Relaxed surfaces of NdNiPt2Si (P4mm)

Miller indices refer to the conventional cell with roughly a = 4.1 Å, c = 5.2 Å. A slab's termination, or an adsorbate's site, needn't be the most stable one. Unless it was free, the lattice is the bulk crystal's, which may come from another functional.

A (111) slab (6 Nd, 6 Ni, 12 Pt and 6 Si atoms), relaxed in r2SCAN with the first 10 atoms held:
30
Lattice="5.7411 0 0 2.8706 5.9033 0 0 0 29.123" pbc="T T F"
Si 2.871 5.018 12.777
Nd 2.871 0.317 13.445
Pt 4.306 3.172 13.392
Pt 7.176 3.172 13.392
Ni 5.741 1.022 13.838
Si 5.741 3.622 15.285
Pt 1.435 1.776 15.9
Pt 4.306 1.776 15.9
Nd 2.871 4.824 15.954
Ni 5.741 5.529 16.346
Si 5.741 2.07 7.78
Pt 1.409 0.32 8.431
Pt 4.332 0.32 8.431
Nd 2.871 3.347 8.45
Ni 5.741 4.026 8.711
Si 2.871 0.539 10.261
Nd 5.741 1.751 10.928
Pt 4.327 4.578 10.893
Pt 7.156 4.578 10.893
Ni 2.871 2.442 11.312
Si 2.871 2.221 17.79
Pt 1.424 0.404 18.422
Pt 4.318 0.404 18.422
Nd 5.741 3.38 18.479
Ni 2.871 4.107 18.859
Si 5.741 0.586 20.444
Pt 4.407 4.692 20.824
Pt 7.075 4.692 20.824
Nd 2.871 1.993 20.946
Ni 5.741 2.604 21.293

A (110) slab (10 Nd, 10 Ni, 20 Pt and 10 Si atoms), relaxed in r2SCAN:
50
Lattice="5.7411 0 0 0 10.3167 0 0 0 29.8728" pbc="T T F"
Si 0 1.397 7.74
Ni 0 9.554 7.754
Nd 2.871 10.216 7.864
Pt 1.41 2.528 9.215
Pt 4.332 2.528 9.215
Pt 1.336 8.002 9.22
Pt 4.405 8.002 9.22
Si 2.871 6.574 10.412
Ni 2.871 4.355 10.488
Nd 0 5.128 10.459
Ni 2.871 9.52 10.643
Nd 0 10.311 10.645
Si 2.871 1.384 10.685
Pt 1.444 2.746 12.073
Pt 4.297 2.746 12.073
Pt 1.454 7.788 12.062
Pt 4.287 7.788 12.062
Nd 2.871 5.176 13.43
Si 0 1.394 13.495
Ni 0 4.391 13.466
Si 0 6.562 13.496
Ni 0 9.512 13.495
Nd 2.871 10.287 13.5
Pt 1.437 2.711 14.925
Pt 4.304 2.711 14.925
Pt 1.434 7.869 14.947
Pt 4.307 7.869 14.947
Nd 0 0.018 16.443
Si 2.871 1.403 16.377
Ni 2.871 4.353 16.378
Nd 0 5.129 16.372
Si 2.871 6.552 16.378
Ni 2.871 9.55 16.407
Pt 1.416 2.63 17.811
Pt 4.325 2.63 17.811
Pt 1.427 7.904 17.8
Pt 4.315 7.904 17.8
Ni 0 4.362 19.23
Nd 2.871 5.152 19.228
Si 0 6.542 19.188
Ni 0 9.514 19.385
Nd 2.871 10.286 19.414
Si 0 1.416 19.461
Pt 1.534 2.844 20.653
Pt 4.207 2.844 20.653
Pt 1.461 7.686 20.658
Pt 4.28 7.686 20.658
Nd 0 5.057 22.008
Ni 2.871 4.396 22.119
Si 2.871 6.555 22.133

A (212) slab (7 Nd, 7 Ni, 14 Pt and 7 Si atoms), relaxed in r2SCAN with the first 11 atoms held:
35
Lattice="6.5642 0 0 -2.5106 8.7234 0 0 0 25.6979" pbc="T T F"
Pt 3.48 4.78 11.471
Ni 0.919 4.988 12
Si 5.768 0.716 12.228
Pt 2.225 7.253 12.214
Nd -0.97 7.277 12.277
Pt 3.48 1.002 12.956
Ni 0.919 1.209 13.484
Pt 2.225 3.474 13.698
Si 3.258 5.661 13.712
Nd -0.97 3.499 13.762
Pt 0.97 5.947 14.441
Si 1.872 3.457 7.798
Pt 0.899 1.392 8.01
Nd 4.337 1.474 8.016
Pt -0.337 3.867 8.513
Ni 3.631 3.982 8.954
Si -0.681 8.317 9.103
Pt -1.665 6.228 9.353
Nd 1.706 6.162 9.407
Pt 3.584 8.606 9.977
Ni 3.515 0.06 10.436
Si -0.784 4.519 10.728
Nd 1.59 2.358 10.811
Pt 4.741 2.359 10.776
Ni -1.612 6.105 14.945
Pt -0.321 8.36 15.169
Si 3.116 1.808 15.266
Nd 3.043 8.417 15.391
Pt 0.8 2.181 15.84
Ni 4.894 2.375 16.403
Pt -0.341 4.481 16.502
Nd 2.943 4.614 16.688
Si 0.488 6.74 16.771
Pt -1.853 6.873 17.292
Ni 2.344 7.101 17.86

A (101) slab (5 Nd, 5 Ni, 10 Pt and 5 Si atoms), relaxed in r2SCAN with the first 10 atoms held:
25
Lattice="4.0596 0 0 0 6.5642 0 0 0 30.4431" pbc="T T F"
Pt 2.03 3.48 12.545
Ni 2.03 0.919 13.113
Pt 0 2.225 14.14
Nd 0 5.594 14.208
Si 2.03 3.258 14.953
Pt 2.03 0.97 15.735
Ni 2.03 4.973 16.303
Pt 0 6.279 17.33
Nd 0 3.083 17.399
Si 2.03 0.747 18.143
Pt 0 0.856 8.003
Nd 0 4.269 8.065
Si 2.03 1.821 8.417
Pt 2.03 6.078 9.368
Ni 2.03 3.491 9.871
Nd 0 1.585 11.021
Pt 0 4.752 10.983
Si 2.03 5.767 11.767
Pt 2.03 5.03 18.925
Ni 2.03 2.465 19.449
Pt 0 3.817 20.471
Nd 0 0.515 20.673
Si 2.03 4.669 21.439
Pt 2.03 2.321 21.922
Ni 2.03 6.52 22.594
